Relaxed point defects in CuSi2N3 (Cmc21)

Each is one defect in a periodic cell, named by the atoms that it adds and removes. Nearby atoms may have rearranged, and its site needn't be the most stable one. Unless it was free, the lattice is the bulk crystal's, which may come from another functional.

C in place of one N atom (CCu16N47Si32, charge -1), loosely relaxed in r2SCAN+rVV10:
96
Lattice="0 -10.5519 0 -9.1796 -5.2759 0 0 -5.2759 -9.7355" pbc="T T T"
Si -7.671 -16.684 -9.732
Cu -4.638 -16.569 -9.657
Si -6.15 -14.046 -9.726
Cu -9.162 -13.944 -9.674
Cu -0.003 -13.884 -9.663
Cu -4.594 -11.284 -9.68
C -7.458 -16.619 -7.968
N -6.418 -13.919 -7.995
N -2.767 -13.926 -8.007
N -7.362 -11.293 -8.001
N -1.803 -11.287 -8.014
N -6.354 -8.701 -7.992
N -2.781 -8.664 -8.004
N -1.822 -6.014 -8.004
N -9.174 -19.703 -7.711
N -4.581 -17.081 -7.7
N -4.581 -11.789 -7.713
N -0.021 -9.055 -7.685
Cu -9.064 -17.687 -7.266
Si -6.147 -17.617 -7.301
Si -7.674 -14.989 -7.302
Si -1.534 -14.975 -7.309
Si -6.125 -12.341 -7.308
Si -3.035 -12.334 -7.311
Si -7.627 -9.697 -7.309
Si -1.529 -9.695 -7.308
Si -3.047 -7.074 -7.303
Cu -4.623 -15.113 -7.244
Cu -4.584 -9.819 -7.243
Cu -0.007 -7.108 -7.238
N -6.402 -12.435 -5.569
N -2.77 -12.441 -5.571
N -7.355 -9.799 -5.569
N -1.809 -9.813 -5.567
N -2.765 -7.174 -5.567
N -1.823 -4.529 -5.575
N -7.392 -15.056 -5.538
N -6.371 -7.167 -5.531
N -4.597 -14.581 -5.283
N -9.179 -11.935 -5.268
N -4.58 -9.324 -5.269
N 0.001 -11.974 -5.237
Si -7.633 -16.672 -4.877
Si -6.141 -14.032 -4.871
Si -3.056 -14.032 -4.877
Si -7.634 -11.387 -4.872
Si -1.532 -11.403 -4.865
Si -6.117 -8.756 -4.861
Si -3.042 -8.765 -4.87
Si -1.544 -6.116 -4.871
Cu -9.171 -13.91 -4.809
Cu -4.585 -11.292 -4.813
Cu -9.17 -8.665 -4.822
Cu -4.606 -6.001 -4.818
N -6.406 -13.939 -3.134
N -7.356 -11.296 -3.142
N -1.83 -11.298 -3.13
N -6.404 -8.667 -3.128
N -2.772 -8.661 -3.133
N -7.359 -6.027 -3.128
N -1.838 -6.016 -3.142
N -2.777 -3.382 -3.141
N -0.006 -3.883 -2.856
N -4.594 -11.793 -2.848
N -0.003 -9.178 -2.848
N -4.594 -6.522 -2.846
Si -7.639 -14.991 -2.434
Si -6.133 -12.351 -2.436
Si -3.057 -12.347 -2.434
Cu -4.595 -9.827 -2.361
Si -7.645 -9.71 -2.439
Si -1.543 -9.712 -2.432
Cu -9.173 -7.191 -2.369
Cu -0.005 -7.205 -2.437
Si -6.132 -7.076 -2.432
Si -3.056 -7.072 -2.436
Cu -4.596 -4.552 -2.383
Si -1.543 -4.431 -2.44
N -7.361 -15.084 -0.698
N -6.414 -12.454 -0.718
N -2.771 -12.447 -0.701
N -7.379 -9.801 -0.717
N -1.829 -9.809 -0.7
N -6.408 -7.17 -0.696
N -2.788 -7.167 -0.7
N -1.821 -4.528 -0.707
N -0.023 -6.675 -0.516
N -4.603 -9.317 -0.403
N -4.588 -4.039 -0.427
N -0.002 -1.398 -0.411
Si -6.125 -14.031 0.001
Si -1.542 -11.397 -0.002
Si -3.062 -8.759 -0.001
Si -7.641 -6.12 0.001
Si -1.532 -6.125 -0.018
Si -3.053 -3.485 -0.003

C in place of one N atom (CCu16N47Si32, charge +1), loosely relaxed in r2SCAN+rVV10:
96
Lattice="0 -10.5519 0 -9.1796 -5.2759 0 0 -5.2759 -9.7355" pbc="T T T"
Si -1.541 -16.662 -9.729
Cu -4.599 -16.554 -9.67
Si -7.634 -11.387 -9.731
Cu -4.586 -11.275 -9.685
Cu 0.001 -8.635 -9.692
Cu -0.007 -13.782 -9.445
N -7.363 -16.573 -8.011
N -2.844 -13.95 -7.995
N -6.399 -13.948 -8.011
N -7.343 -11.315 -8.002
N -1.818 -11.297 -8.011
N -6.34 -8.675 -7.994
N -2.777 -8.671 -8.01
N -1.838 -6.039 -8.001
N -4.59 -17.054 -7.709
N -9.179 -14.426 -7.725
N -4.591 -11.773 -7.717
C -0.002 -14.364 -7.603
Si -6.124 -17.625 -7.308
Si -7.638 -14.984 -7.309
Si -1.608 -15.007 -7.288
Cu -0.004 -12.462 -7.272
Si -6.118 -12.363 -7.306
Si -3.059 -12.347 -7.309
Si -7.575 -9.731 -7.288
Si -1.539 -9.708 -7.31
Si -3.06 -7.088 -7.305
Cu -4.601 -15.09 -7.24
Cu -9.174 -12.46 -7.239
Cu -4.572 -9.814 -7.239
N -7.381 -15.089 -5.567
N -6.402 -12.462 -5.569
N -2.775 -12.453 -5.57
N -1.797 -9.815 -5.568
N -6.41 -7.181 -5.57
N -2.774 -7.185 -5.568
N -7.304 -9.837 -5.548
N -1.876 -4.561 -5.548
N -4.611 -14.609 -5.269
N -9.178 -11.957 -5.277
N -0.001 -11.985 -5.29
N -4.568 -9.331 -5.272
Cu -0.014 -3.469 -5.082
Si -7.641 -16.682 -4.869
Si -6.146 -14.045 -4.863
Si -3.079 -14.041 -4.859
Si -7.629 -11.416 -4.864
Si -1.542 -11.406 -4.869
Si -6.102 -8.766 -4.861
Si -3.031 -8.769 -4.865
Si -1.548 -6.139 -4.864
Cu -4.579 -11.291 -4.802
Cu 0.001 -8.661 -4.801
Cu -4.609 -6.029 -4.816
N -6.41 -13.938 -3.127
N -7.366 -11.304 -3.129
N -1.801 -11.298 -3.129
N -6.399 -8.656 -3.134
N -2.768 -8.662 -3.129
N -7.38 -6.023 -3.131
N -1.814 -6.027 -3.129
N -2.779 -3.376 -3.134
N 0.001 -3.857 -2.97
N -4.591 -6.515 -2.854
N -9.179 -14.403 -2.824
N -4.588 -11.785 -2.842
Si -7.652 -9.698 -2.468
Si -1.528 -4.42 -2.468
Si -7.645 -14.978 -2.422
Cu -9.176 -12.428 -2.4
Si -6.127 -12.346 -2.432
Si -3.047 -12.34 -2.434
Cu -4.581 -9.809 -2.398
Si -1.532 -9.701 -2.422
Si -6.133 -7.065 -2.437
Si -3.051 -7.07 -2.434
Cu -4.599 -4.562 -2.376
Cu 0 -1.951 -2.342
N -7.362 -15.069 -0.686
N -6.403 -12.441 -0.695
N -2.77 -12.431 -0.7
N -7.386 -9.791 -0.722
N -1.811 -9.791 -0.683
N -6.404 -7.159 -0.702
N -2.778 -7.165 -0.696
N -1.792 -4.515 -0.722
N -4.602 -9.325 -0.44
N -9.177 -6.665 -0.407
N -0.001 -6.664 -0.445
N -4.574 -4.037 -0.432
Si -6.109 -14.034 0.001
Si -7.637 -11.382 -0.017
Si -6.138 -8.756 -0.018
Si -3.071 -8.761 -0.002
Si -1.544 -6.106 -0.018
Si -3.037 -3.476 -0.017

C in place of one N atom (CCu16N47Si32, atomic moments summing to 0.9 μB), relaxed in r2SCAN+rVV10:
96
Lattice="0 -10.5519 0 -9.1796 -5.2759 0 0 -5.2759 -9.7355" pbc="T T T"
Si -6.113 -19.313 -9.734
Si -1.547 -16.664 -9.728
Cu -4.602 -16.554 -9.679
Si -7.641 -11.388 -9.728
Cu -4.59 -11.276 -9.678
Cu -0.006 -8.634 -9.689
Cu -0.006 -13.813 -9.505
N -7.365 -16.575 -8.01
N -2.849 -13.952 -7.994
N -6.407 -13.947 -8.007
N -7.345 -11.317 -8.001
N -1.826 -11.299 -8.01
N -6.342 -8.677 -7.993
N -2.783 -8.671 -8.008
N -1.846 -6.041 -8.002
N -4.595 -17.057 -7.711
C -0.006 -14.373 -7.654
N -4.595 -11.78 -7.711
N -0.006 -9.16 -7.721
Si -6.126 -17.628 -7.308
Si -7.644 -14.987 -7.307
Si -1.597 -15.003 -7.294
Cu -0.002 -12.478 -7.266
Si -6.123 -12.361 -7.305
Si -3.064 -12.351 -7.308
Si -7.595 -9.726 -7.293
Si -1.547 -9.71 -7.307
Si -3.067 -7.085 -7.304
Cu -4.605 -15.087 -7.242
Cu -4.583 -9.809 -7.244
Cu -0.007 -7.187 -7.242
N -7.379 -15.09 -5.567
N -6.409 -12.461 -5.569
N -2.776 -12.457 -5.57
N -1.81 -9.815 -5.567
N -6.415 -7.183 -5.57
N -2.781 -7.184 -5.567
N -1.87 -4.559 -5.55
N -7.319 -9.836 -5.55
N -4.611 -14.606 -5.268
N -0.005 -11.969 -5.287
N -4.578 -9.332 -5.269
N -0.005 -6.68 -5.276
Cu -0.014 -3.445 -5.021
Si -7.644 -16.682 -4.869
Si -6.145 -14.045 -4.865
Si -3.077 -14.045 -4.86
Si -7.638 -11.414 -4.865
Si -1.546 -11.406 -4.869
Si -6.113 -8.771 -4.861
Si -3.045 -8.77 -4.866
Si -1.552 -6.137 -4.865
Cu -4.584 -11.308 -4.811
Cu -0.006 -8.658 -4.799
Cu -4.609 -6.032 -4.811
N -6.417 -13.941 -3.13
N -7.371 -11.306 -3.129
N -1.817 -11.3 -3.133
N -6.41 -8.659 -3.134
N -2.774 -8.664 -3.131
N -7.374 -6.025 -3.133
N -1.821 -6.03 -3.128
N -2.78 -3.381 -3.133
N -0.005 -3.868 -2.939
N -4.596 -11.798 -2.846
N -0.005 -9.153 -2.827
N -4.594 -6.523 -2.846
Si -7.656 -9.703 -2.459
Si -1.534 -4.427 -2.46
Si -7.646 -14.986 -2.424
Si -6.135 -12.351 -2.433
Si -3.056 -12.345 -2.435
Cu -4.592 -9.831 -2.383
Si -1.544 -9.709 -2.423
Cu -0.005 -7.183 -2.395
Si -6.135 -7.07 -2.435
Si -3.056 -7.075 -2.432
Cu -4.596 -4.558 -2.382
Cu -0.005 -1.945 -2.35
N -7.359 -15.075 -0.691
N -6.41 -12.444 -0.695
N -2.775 -12.437 -0.701
N -7.384 -9.794 -0.716
N -1.829 -9.799 -0.69
N -6.413 -7.162 -0.702
N -2.779 -7.167 -0.695
N -1.805 -4.519 -0.717
N -4.609 -9.314 -0.434
N -0.004 -6.653 -0.448
N -4.58 -4.036 -0.434
N -0.004 -1.384 -0.409
Si -7.642 -11.385 -0.014
Si -6.142 -8.755 -0.013
Si -3.076 -8.762 0
Si -1.546 -6.109 -0.014
Si -3.046 -3.479 -0.013
